Relaxed structures from a DFT study of WF2 adsorbed on Si-terminated tetragonal WSi2(112)

They can include metastable forms and reference structures, such as a clean host or a free molecule. Learned potentials proposed many of the starting structures, and made any amorphous part.

A slab (F2Si60W25), relaxed in rev-vdW-DF2 with the first 48 atoms held:
87
Lattice="12.8777 0 0 -3.2607 9.6582 0 0 0 25" pbc="T T F"
Si 3.079 3.092 6
Si 9.518 3.092 6
Si -0.154 6.311 6
Si 6.285 6.311 6
Si 3.051 9.531 6
Si 9.49 9.531 6
Si 5.51 2.3 6.67
Si 11.949 2.3 6.67
Si 2.276 5.519 6.67
Si 8.715 5.519 6.67
Si -0.957 8.739 6.67
Si 5.482 8.739 6.67
W 1.479 1.485 7.322
W 7.918 1.485 7.322
W 4.685 4.705 7.322
W 11.124 4.705 7.322
W 1.451 7.924 7.322
W 7.89 7.924 7.322
Si 3.887 0.671 7.973
Si 10.326 0.671 7.973
Si 0.654 3.89 7.973
Si 7.093 3.89 7.973
Si 3.86 7.109 7.973
Si 10.299 7.109 7.973
Si 3.085 3.098 8.643
Si 9.524 3.098 8.643
Si -0.148 6.317 8.643
Si 6.29 6.317 8.643
Si 3.057 9.537 8.643
Si 9.496 9.537 8.643
W 5.493 2.283 9.294
W 11.932 2.283 9.294
W 2.26 5.503 9.294
W 8.699 5.503 9.294
W -0.973 8.722 9.294
W 5.465 8.722 9.294
Si 1.462 1.468 9.946
Si 7.901 1.468 9.946
Si 4.668 4.688 9.946
Si 11.107 4.688 9.946
Si 1.435 7.907 9.946
Si 7.874 7.907 9.946
Si 3.893 0.676 10.616
Si 10.332 0.676 10.616
Si 0.66 3.896 10.616
Si 7.099 3.896 10.616
Si 3.866 7.115 10.616
Si 10.304 7.115 10.616
W 3.074 3.089 11.27
W 9.516 3.103 11.289
W -0.153 6.307 11.272
W 6.282 6.307 11.25
W 3.061 9.533 11.289
W 9.484 9.525 11.296
Si 5.509 2.293 11.876
Si 11.93 2.302 11.886
Si 2.268 5.52 11.874
Si 8.716 5.505 11.888
Si -0.968 8.728 11.883
Si 5.474 8.736 11.884
Si 7.858 7.892 12.574
Si 1.47 1.47 12.731
Si 4.656 4.666 12.739
Si 7.913 1.454 12.794
Si 11.103 4.693 12.793
Si 1.423 7.898 12.797
W 3.909 0.711 13.178
W 10.37 0.673 13.191
W 0.689 3.931 13.179
W 7.112 3.91 13.177
W 3.886 7.13 13.18
W 10.308 7.15 13.196
Si 3.067 3.059 13.893
Si 9.527 3.065 13.91
Si -0.169 6.302 13.896
Si 6.24 6.257 13.878
Si 3.042 9.514 13.9
Si 9.489 9.508 13.986
Si -0.728 2.256 14.377
Si 5.57 2.356 14.383
Si 2.456 5.466 14.375
Si 8.66 5.618 14.411
Si 5.606 8.672 14.408
Si -0.867 8.775 14.384
W 7.875 7.894 15.198
F 8.823 8.894 16.586
F 7.111 7.11 16.786

A slab (F2Si60W25), relaxed in rev-vdW-DF2 with the first 48 atoms held:
87
Lattice="12.8777 0 0 -3.2607 9.6582 0 0 0 25" pbc="T T F"
Si 3.079 3.092 6
Si 9.518 3.092 6
Si -0.154 6.311 6
Si 6.285 6.311 6
Si 3.051 9.531 6
Si 9.49 9.531 6
Si 5.51 2.3 6.67
Si 11.949 2.3 6.67
Si 2.276 5.519 6.67
Si 8.715 5.519 6.67
Si -0.957 8.739 6.67
Si 5.482 8.739 6.67
W 1.479 1.485 7.322
W 7.918 1.485 7.322
W 4.685 4.705 7.322
W 11.124 4.705 7.322
W 1.451 7.924 7.322
W 7.89 7.924 7.322
Si 3.887 0.671 7.973
Si 10.326 0.671 7.973
Si 0.654 3.89 7.973
Si 7.093 3.89 7.973
Si 3.86 7.109 7.973
Si 10.299 7.109 7.973
Si 3.085 3.098 8.643
Si 9.524 3.098 8.643
Si -0.148 6.317 8.643
Si 6.29 6.317 8.643
Si 3.057 9.537 8.643
Si 9.496 9.537 8.643
W 5.493 2.283 9.294
W 11.932 2.283 9.294
W 2.26 5.503 9.294
W 8.699 5.503 9.294
W -0.973 8.722 9.294
W 5.465 8.722 9.294
Si 1.462 1.468 9.946
Si 7.901 1.468 9.946
Si 4.668 4.688 9.946
Si 11.107 4.688 9.946
Si 1.435 7.907 9.946
Si 7.874 7.907 9.946
Si 3.893 0.676 10.616
Si 10.332 0.676 10.616
Si 0.66 3.896 10.616
Si 7.099 3.896 10.616
Si 3.866 7.115 10.616
Si 10.304 7.115 10.616
W 3.075 3.103 11.282
W 9.51 3.085 11.274
W -0.157 6.306 11.259
W 6.295 6.304 11.265
W 3.042 9.524 11.324
W 9.494 9.538 11.291
Si 5.482 2.304 11.881
Si 11.945 2.295 11.878
Si 2.28 5.512 11.877
Si 8.706 5.511 11.876
Si -0.966 8.733 11.87
Si 5.48 8.722 11.877
Si 1.432 7.896 12.607
Si 7.915 1.47 12.708
Si 11.089 4.68 12.733
Si 1.466 1.476 12.784
Si 4.661 4.687 12.797
Si 7.865 7.898 12.791
W 3.909 0.684 13.182
W 10.348 0.705 13.186
W 0.672 3.94 13.187
W 7.123 3.916 13.183
W 3.904 7.13 13.162
W 10.32 7.122 13.163
Si 3.094 3.077 13.903
Si 9.49 3.079 13.892
Si -0.191 6.301 13.928
Si 6.278 6.304 13.889
Si 9.478 9.53 13.9
Si 3.019 9.452 14.063
Si -0.916 8.732 14.342
Si 5.699 2.221 14.36
Si 11.923 2.463 14.378
Si 8.804 5.546 14.389
Si 2.244 5.634 14.382
Si 5.528 8.791 14.365
W 1.448 7.913 15.252
F 2.741 7.608 16.651
F 0.434 8.429 16.815

A slab (F2Si60W25), relaxed in rev-vdW-DF2 with the first 48 atoms held:
87
Lattice="12.8777 0 0 -3.2607 9.6582 0 0 0 25" pbc="T T F"
Si 3.079 3.092 6
Si 9.518 3.092 6
Si -0.154 6.311 6
Si 6.285 6.311 6
Si 3.051 9.531 6
Si 9.49 9.531 6
Si 5.51 2.3 6.67
Si 11.949 2.3 6.67
Si 2.276 5.519 6.67
Si 8.715 5.519 6.67
Si -0.957 8.739 6.67
Si 5.482 8.739 6.67
W 1.479 1.485 7.322
W 7.918 1.485 7.322
W 4.685 4.705 7.322
W 11.124 4.705 7.322
W 1.451 7.924 7.322
W 7.89 7.924 7.322
Si 3.887 0.671 7.973
Si 10.326 0.671 7.973
Si 0.654 3.89 7.973
Si 7.093 3.89 7.973
Si 3.86 7.109 7.973
Si 10.299 7.109 7.973
Si 3.085 3.098 8.643
Si 9.524 3.098 8.643
Si -0.148 6.317 8.643
Si 6.29 6.317 8.643
Si 3.057 9.537 8.643
Si 9.496 9.537 8.643
W 5.493 2.283 9.294
W 11.932 2.283 9.294
W 2.26 5.503 9.294
W 8.699 5.503 9.294
W -0.973 8.722 9.294
W 5.465 8.722 9.294
Si 1.462 1.468 9.946
Si 7.901 1.468 9.946
Si 4.668 4.688 9.946
Si 11.107 4.688 9.946
Si 1.435 7.907 9.946
Si 7.874 7.907 9.946
Si 3.893 0.676 10.616
Si 10.332 0.676 10.616
Si 0.66 3.896 10.616
Si 7.099 3.896 10.616
Si 3.866 7.115 10.616
Si 10.304 7.115 10.616
W 9.523 3.091 11.245
W 3.08 3.083 11.278
W -0.161 6.305 11.268
W 6.293 6.308 11.286
W 3.048 9.52 11.269
W 9.484 9.546 11.284
Si 5.508 2.285 11.877
Si 11.951 2.295 11.896
Si 2.226 5.511 11.885
Si 8.719 5.505 11.894
Si -1.006 8.741 11.867
Si 5.477 8.735 11.872
Si 11.127 4.713 12.595
Si 7.896 1.43 12.747
Si 4.688 4.664 12.728
Si 1.495 7.877 12.67
Si 1.451 1.467 12.816
Si 7.898 7.883 12.764
W 3.929 0.701 13.172
W 10.343 0.692 13.165
W 0.669 3.946 13.238
W 7.132 3.903 13.187
W 3.899 7.137 13.175
W 10.293 7.114 13.203
Si 3.081 3.01 13.897
Si 9.501 3.031 13.85
Si 6.282 6.266 13.896
Si 3.056 9.464 13.892
Si 9.506 9.485 13.912
Si -0.499 8.38 14.198
Si 2.597 5.364 14.33
Si 5.75 2.177 14.369
Si 11.928 2.334 14.422
Si 8.847 5.447 14.422
Si 5.676 8.675 14.366
Si 0.009 6.077 14.695
W 11.039 4.525 15.234
F 0.604 6.321 16.239
F 10.778 4.338 17.081
